Relaxed surfaces of HfZrO (Pmn21)

Miller indices refer to the conventional cell with roughly a = 3.3 Å, b = 5.6 Å, c = 5.2 Å. A slab's termination, or an adsorbate's site, needn't be the most stable one. Unless it was free, the lattice is the bulk crystal's, which may come from another functional.

A (021) slab (20 Hf, 20 O and 20 Zr atoms), relaxed in r2SCAN with the first 18 atoms held:
60
Lattice="6.3695 0 0 0 11.7284 0 0 0 27.4954" pbc="T T F"
O 1.592 7.399 12.498
O 4.777 7.399 12.498
Zr 0 11.136 13.521
Zr 3.185 11.136 13.521
Hf 1.592 5.382 13.569
Hf 4.777 5.382 13.569
O 0 3.786 13.716
O 3.185 3.786 13.716
Zr 1.592 2.146 13.867
Zr 4.777 2.146 13.867
Hf 0 8.109 13.936
Hf 3.185 8.109 13.936
O 1.592 0.137 14.997
O 4.777 0.137 14.997
Zr 0 3.873 16.02
Zr 3.185 3.873 16.02
Hf 1.592 9.848 16.069
Hf 4.777 9.848 16.069
O 4.777 10.081 7.745
O 3.199 6.59 8.547
O 6.355 6.59 8.547
Hf 4.777 8.205 8.515
Zr 0.013 2.217 8.624
Zr 3.171 2.217 8.624
Hf 1.592 8.125 8.824
Zr 1.592 4.941 8.937
Zr 4.777 4.966 8.937
Hf 3.216 10.837 8.897
Hf 6.338 10.837 8.897
O 1.592 2.998 9.993
O 4.777 3.002 9.982
Hf 4.777 0.908 11.019
Zr 0.005 6.653 11.029
Zr 3.179 6.653 11.029
Hf 1.592 0.93 11.064
O 0.009 11.044 11.191
O 3.176 11.044 11.191
Zr 4.777 9.389 11.327
Hf 3.192 3.628 11.435
Hf 6.362 3.628 11.435
Zr 1.592 9.428 11.439
O 3.197 8.262 16.254
O 6.357 8.262 16.254
Hf 3.191 0.854 16.429
Hf 6.363 0.854 16.429
Zr 1.592 6.629 16.409
Zr 4.777 6.612 16.373
O 1.592 4.549 17.493
O 4.777 4.555 17.489
Hf 1.592 2.555 18.494
Hf 4.777 2.576 18.492
Zr 0.043 8.382 18.583
Zr 3.141 8.382 18.583
Zr 4.777 11.168 18.684
Hf 3.191 5.263 18.807
Hf 6.363 5.263 18.807
O 0.017 1.043 18.912
O 3.168 1.043 18.912
Zr 1.592 11.067 18.929
O 1.592 9.181 19.731

A (021) slab (10 Hf, 10 O and 10 Zr atoms), relaxed in r2SCAN with the first 12 atoms held:
30
Lattice="3.1848 0 0 0 11.7284 0 0 0 26.4342" pbc="T T F"
Zr 0 6.67 11.022
Hf 1.592 0.917 11.07
O 0 11.048 11.217
Hf 0 3.644 11.437
Zr 1.592 9.409 11.368
O 1.592 7.399 12.498
Zr 0 11.136 13.521
Hf 1.592 5.382 13.569
O 0 3.786 13.716
Zr 1.592 2.146 13.867
Hf 0 8.109 13.936
O 1.592 0.137 14.997
O 1.592 9.975 7.738
O 0 6.603 8.519
Zr 0 2.218 8.63
Hf 1.592 8.185 8.633
Zr 1.592 4.962 8.938
Hf 0 10.85 8.887
O 1.592 3.009 9.988
Zr 0 3.88 16.018
Hf 1.592 9.848 16.056
O 0 8.259 16.242
Hf 0 0.852 16.432
Zr 1.592 6.616 16.373
O 1.592 4.546 17.501
Hf 1.592 2.564 18.504
Zr 0 8.353 18.522
Hf 0 5.301 18.81
Zr 1.592 11.131 18.765
O 0 1.037 18.927

A (111) slab (10 Hf, 10 O and 10 Zr atoms), relaxed in r2SCAN with the first 12 atoms held:
30
Lattice="6.0274 0 0 1.6828 6.3338 0 0 0 26.2539" pbc="T T F"
O 6.038 1.276 11.418
Zr 4.044 1.848 12.39
Hf 4.987 4.998 12.453
O 3.024 3.898 12.656
Zr 1.03 2.784 12.832
Hf 1.974 5.913 12.885
O 4.355 0.122 13.864
Zr 2.361 0.693 14.835
Hf 3.305 3.844 14.898
O 1.341 2.744 15.101
Zr 5.375 1.63 15.278
Hf 6.318 4.759 15.33
Zr 1.421 4.169 7.575
O 6.467 6.254 7.553
Hf 0.657 0.963 7.685
Zr 4.444 5.174 7.987
Hf 3.653 1.845 8.072
O 1.706 2.432 8.959
Zr 5.745 3.006 9.953
Hf 6.666 6.158 10.004
O 4.698 5.026 10.212
Zr 2.713 3.933 10.378
Hf 1.979 0.734 10.457
O 4.331 5.32 16.33
Hf 1.611 2.754 17.345
Zr 2.377 5.88 17.375
Zr 3.734 0.509 17.549
O 5.675 1.677 17.691
Hf 4.556 3.626 17.725
O 2.718 4.079 18.479

A (110) slab (10 Hf, 10 O and 10 Zr atoms), relaxed in r2SCAN with the first 10 atoms held:
30
Lattice="5.1174 0 0 0 6.5535 0 0 0 27.9841" pbc="T T F"
O 0.012 1.236 12.116
O 2.571 4.544 12.134
Zr 1.213 2.956 13.073
Hf 1.334 6.222 13.067
Zr 3.772 1.276 13.961
Hf 3.892 4.564 13.967
O 2.571 2.996 14.917
O 0.012 6.242 14.9
Zr 1.213 1.408 15.856
Hf 1.334 4.674 15.85
Zr 1.246 6.143 7.54
Hf 1.362 2.74 7.598
Zr 3.823 4.423 8.428
Hf 3.868 1.138 8.461
O 0.034 2.8 9.306
O 2.568 6.098 9.333
Hf 1.329 1.197 10.296
Zr 1.232 4.499 10.283
Zr 3.78 2.825 11.182
Hf 3.89 6.109 11.203
Hf 3.874 3.023 16.707
Zr 3.789 6.277 16.705
O 2.568 1.426 17.702
O 0.02 4.672 17.701
Hf 1.305 3.105 18.666
Zr 1.275 6.375 18.676
Hf 3.871 1.491 19.471
Zr 3.812 4.761 19.512
O 4.931 3.085 20.185
O 2.822 6.445 20.221

A (100) slab (10 Hf, 10 O and 10 Zr atoms), relaxed in r2SCAN:
30
Lattice="5.1174 0 0 0 5.7276 0 0 0 29.3315" pbc="T T F"
Hf 1.452 0.398 7.647
Zr 3.694 2.494 7.601
O 2.563 4.353 7.648
O 0.01 1.428 9.001
Zr 1.211 3.35 9.06
Hf 3.926 5.262 9.074
Hf 1.339 0.496 10.712
Zr 3.758 2.36 10.686
O 2.561 4.321 10.688
O 0.007 1.419 12.285
Zr 1.206 3.379 12.276
Hf 3.884 5.232 12.275
Hf 1.328 0.503 13.871
Zr 3.765 2.35 13.864
O 2.563 4.312 13.87
O 0.004 1.415 15.461
Zr 1.207 3.378 15.467
Hf 3.887 5.225 15.461
O 2.566 4.309 17.046
Hf 1.325 0.496 17.056
Zr 3.765 2.348 17.056
O 0.002 1.406 18.643
Zr 1.2 3.368 18.646
Hf 3.898 5.232 18.619
Hf 1.367 0.466 20.257
Zr 3.77 2.377 20.272
O 2.568 4.3 20.33
O 0.005 1.374 21.683
Zr 1.135 3.233 21.731
Hf 4.011 5.33 21.684
